Relaxed structures: Fm-3m NaCl(100) on R-3m B6O(0001)

5 cells of NaCl(100) on 3 of B6O(0001), with [001] along [11-20]; the film is strained by +0.6% and −3.2% in the plane and +0.8% along its normal. The learned potential PET-MAD placed the film on the substrate, for up to three pairs of terminations. DFT then relaxed up to 6 Å on each side of the interface, with the rest of the substrate held and the rest of the film rigid, and the same atoms of each slab alone.

The interface (144 B, 35 Cl, 35 Na and 24 O atoms), relaxed in r2SCAN+rVV10:
238
Lattice="5.3727 0 0 -2.6864 13.9587 0 0 0 48" pbc="T T F"
B 1.87 1.081 6.776
B 3.5 1.081 6.775
B 2.687 2.494 6.777
B -0.817 5.734 6.776
B 0.814 5.734 6.775
B 0.001 7.147 6.777
B -1.873 10.387 6.775
B 1.869 10.387 6.776
B 2.687 11.8 6.777
O 0.001 3.103 7.521
O 2.687 7.756 7.521
O 0.001 12.409 7.521
B 1.258 2.377 7.734
B 4.118 2.378 7.728
B 0 4.554 7.73
B 1.431 7.031 7.728
B 3.945 7.03 7.734
B 2.687 9.207 7.73
B -1.255 11.684 7.728
B 1.258 11.683 7.734
B 0 13.86 7.73
B 1.257 0.728 8.391
B 4.118 0.726 8.388
B 2.686 3.203 8.391
B 1.432 5.379 8.388
B 3.944 5.381 8.391
B 0 7.856 8.391
B -1.255 10.032 8.388
B 1.258 10.034 8.391
B 2.686 12.509 8.391
O 0 0.001 8.681
O 2.687 4.654 8.681
O 0 9.307 8.681
B 2.688 0.533 9.423
B 1.805 2.061 9.423
B 3.569 2.062 9.422
B 0.001 5.186 9.423
B -0.881 6.714 9.423
B 0.882 6.715 9.422
B 2.688 9.839 9.423
B -1.804 11.368 9.422
B 1.805 11.367 9.423
B 0.89 2.588 10.73
B 4.483 2.588 10.73
B 0 4.13 10.73
B 1.796 7.241 10.73
B 3.576 7.241 10.73
B 2.686 8.783 10.73
B -0.89 11.894 10.73
B 0.89 11.894 10.73
B 0 13.435 10.73
O 0 0 11.561
O 2.686 4.653 11.561
O 0 9.306 11.561
B 0 1.472 11.788
B 1.412 3.917 11.788
B 3.961 3.917 11.788
B 2.686 6.125 11.788
B -1.275 8.57 11.788
B 1.275 8.57 11.788
B 0 10.778 11.788
B -1.412 13.223 11.788
B 1.412 13.223 11.788
B 2.686 0.079 12.435
B 1.412 2.287 12.435
B 3.961 2.287 12.435
B 0 4.732 12.435
B -1.275 6.94 12.435
B 1.275 6.94 12.435
B 2.686 9.385 12.435
B -1.412 11.593 12.435
B 1.412 11.593 12.435
O 2.686 1.551 12.661
O 0 6.204 12.661
O 2.686 10.857 12.661
B 0 2.074 13.492
B 0.89 3.616 13.492
B 4.483 3.616 13.492
B 2.686 6.727 13.492
B 1.796 8.269 13.492
B 3.576 8.269 13.492
B 0 11.38 13.492
B -0.89 12.922 13.492
B 0.89 12.922 13.492
B 0 1.028 14.817
B 1.796 4.139 14.817
B 3.576 4.139 14.817
B 2.686 5.681 14.817
B -0.89 8.792 14.817
B 0.89 8.792 14.817
B 0 10.334 14.817
B -1.796 13.445 14.817
B 1.796 13.445 14.817
O 2.686 1.551 15.648
O 0 6.204 15.648
O 2.686 10.857 15.648
B 1.412 0.815 15.875
B 3.961 0.815 15.875
B 2.686 3.023 15.875
B 1.275 5.468 15.875
B 4.098 5.468 15.875
B 0 7.676 15.875
B -1.412 10.121 15.875
B 1.412 10.121 15.875
B 2.686 12.329 15.875
B 0 1.63 16.521
B 1.275 3.838 16.521
B 4.098 3.838 16.521
B 2.686 6.283 16.521
B -1.412 8.491 16.521
B 1.412 8.491 16.521
B 0 10.936 16.521
B -1.275 13.144 16.521
B 1.275 13.144 16.521
O 0 3.102 16.748
O 2.686 7.755 16.748
O 0 12.408 16.748
B 0.887 0.508 17.577
B 4.483 0.51 17.57
B 2.688 3.628 17.573
B 1.8 5.171 17.582
B 3.579 5.172 17.566
B 0.002 8.282 17.59
B -0.895 9.82 17.576
B 0.887 9.823 17.588
B 2.682 12.927 17.582
B 1.798 1.034 18.901
B 3.572 1.032 18.885
B 2.686 2.566 18.887
B -0.89 5.699 18.883
B 0.888 5.702 18.913
B 0.004 7.237 18.932
B -1.797 10.336 18.907
B 1.793 10.344 18.931
B 2.681 11.878 18.92
O -0.004 3.098 19.651
O 2.686 7.752 19.738
O -0.002 12.41 19.709
B 1.262 2.373 19.932
B 4.11 2.37 19.937
B -0.009 4.557 19.923
B 1.43 7.022 20.001
B 3.959 7.011 19.979
B 2.689 9.226 19.991
B -1.271 11.667 19.961
B 1.256 11.685 19.994
B -0.005 13.873 19.961
B 1.256 0.75 20.62
B 4.092 0.739 20.584
B 2.678 3.188 20.582
B 1.41 5.355 20.609
B 3.958 5.37 20.567
B -1.271 10.041 20.622
B 2.7 12.501 20.621
B -0.007 7.823 20.667
B 1.275 10.035 20.654
O 5.365 0.008 20.838
O 2.681 4.643 20.803
O 0.005 9.294 20.88
B 2.681 0.622 21.574
B 3.504 2.029 21.556
B 1.796 2.095 21.584
B -0.037 5.157 21.562
B -0.868 6.622 21.595
B 2.715 9.883 21.619
B -1.798 11.354 21.593
B 0.818 6.622 21.674
B 1.885 11.355 21.668
Cl 1.579 6.886 23.424
Cl 1.181 11.988 23.41
Na 0.978 3.413 23.904
Na -1.455 12.023 24.213
Na 3.731 1.095 24.345
Na -1.212 6.517 24.299
Na 1.487 9.405 24.292
Cl 3.7 3.83 24.618
Cl 1.035 0.716 24.669
Cl -1.197 9.277 24.685
Cl 3.954 6.48 27.221
Cl -1.454 12.019 27.224
Cl 3.848 0.815 27.299
Na 1.166 0.91 27.314
Na 3.861 3.642 27.278
Cl 1.171 3.703 27.334
Na -1.374 9.248 27.327
Cl 1.319 9.247 27.259
Na 1.27 6.429 27.391
Na 1.234 12.037 27.401
Cl 1.23 0.869 30.108
Na 3.916 0.869 30.108
Na 1.23 3.66 30.108
Cl 3.916 3.66 30.108
Cl 1.23 6.452 30.108
Na 3.916 6.452 30.108
Cl -1.457 9.244 30.108
Na 1.23 9.244 30.108
Na -1.457 12.036 30.108
Cl 1.23 12.036 30.108
Na 1.23 0.869 32.906
Cl 3.916 0.869 32.906
Cl 1.23 3.66 32.906
Na 3.916 3.66 32.906
Na 1.23 6.452 32.906
Cl 3.916 6.452 32.906
Na -1.457 9.244 32.906
Cl 1.23 9.244 32.906
Cl -1.457 12.036 32.906
Na 1.23 12.036 32.906
Cl 1.23 0.869 35.703
Na 3.916 0.869 35.703
Na 1.23 3.66 35.703
Cl 3.916 3.66 35.703
Cl 1.23 6.452 35.703
Na 3.916 6.452 35.703
Cl -1.457 9.244 35.703
Na 1.23 9.244 35.703
Na -1.457 12.036 35.703
Cl 1.23 12.036 35.703
Na 1.24 0.876 38.518
Cl 3.922 0.869 38.486
Cl 1.236 3.661 38.486
Na 3.926 3.668 38.518
Na 1.24 6.459 38.518
Cl 3.922 6.453 38.486
Cl 1.236 9.244 38.486
Na -1.446 9.251 38.518
Cl -1.451 12.036 38.486
Na 1.24 12.043 38.518
Na 3.92 0.871 41.239
Na 1.234 3.663 41.239
Na 3.92 6.455 41.239
Na 1.234 9.247 41.239
Na -1.452 12.038 41.239
Cl 1.234 0.869 41.349
Cl 3.921 3.661 41.349
Cl 1.234 6.453 41.349
Cl -1.452 9.244 41.349
Cl 1.234 12.036 41.349

The strained slab of Fm-3m NaCl(100) alone (35 Cl and 35 Na atoms), relaxed in r2SCAN+rVV10:
70
Lattice="5.3727 0 0 -2.6864 13.9587 0 0 0 30.24" pbc="T T F"
Cl 1.217 0.79 6.684
Cl 3.904 3.584 6.681
Cl 1.22 6.374 6.679
Cl -1.466 9.167 6.683
Cl 1.218 11.961 6.696
Na 3.902 0.793 6.797
Na 1.217 3.587 6.794
Na 3.906 6.375 6.791
Na 1.221 9.176 6.801
Na -1.469 11.957 6.796
Na 1.216 0.792 9.495
Cl 3.902 0.791 9.539
Cl 1.216 3.581 9.538
Na 3.903 3.581 9.499
Na 1.218 6.374 9.499
Cl 3.904 6.371 9.536
Na -1.469 9.164 9.496
Cl 1.217 9.165 9.54
Cl -1.47 11.957 9.539
Na 1.216 11.961 9.512
Cl 1.214 0.789 12.32
Na 3.901 0.789 12.32
Na 1.214 3.581 12.32
Cl 3.901 3.581 12.32
Cl 1.214 6.373 12.32
Na 3.901 6.373 12.32
Cl -1.472 9.164 12.32
Na 1.214 9.164 12.32
Na -1.472 11.956 12.32
Cl 1.214 11.956 12.32
Na 1.214 0.789 15.117
Cl 3.901 0.789 15.117
Cl 1.214 3.581 15.117
Na 3.901 3.581 15.117
Na 1.214 6.373 15.117
Cl 3.901 6.373 15.117
Na -1.472 9.164 15.117
Cl 1.214 9.164 15.117
Cl -1.472 11.956 15.117
Na 1.214 11.956 15.117
Cl 1.214 0.789 17.915
Na 3.901 0.789 17.915
Na 1.214 3.581 17.915
Cl 3.901 3.581 17.915
Cl 1.214 6.373 17.915
Na 3.901 6.373 17.915
Cl -1.472 9.164 17.915
Na 1.214 9.164 17.915
Na -1.472 11.956 17.915
Cl 1.214 11.956 17.915
Na 1.225 0.796 20.73
Cl 3.907 0.79 20.698
Cl 1.22 3.581 20.698
Na 3.911 3.588 20.73
Na 1.225 6.38 20.73
Cl 3.907 6.373 20.698
Na -1.461 9.172 20.73
Cl 1.22 9.165 20.698
Cl -1.466 11.957 20.698
Na 1.225 11.963 20.73
Na 3.905 0.792 23.451
Na 1.219 3.584 23.451
Na 3.905 6.375 23.451
Na 1.219 9.167 23.451
Na -1.467 11.959 23.451
Cl 1.219 0.79 23.561
Cl 3.905 3.581 23.561
Cl 1.219 6.373 23.561
Cl -1.467 9.165 23.561
Cl 1.219 11.957 23.561
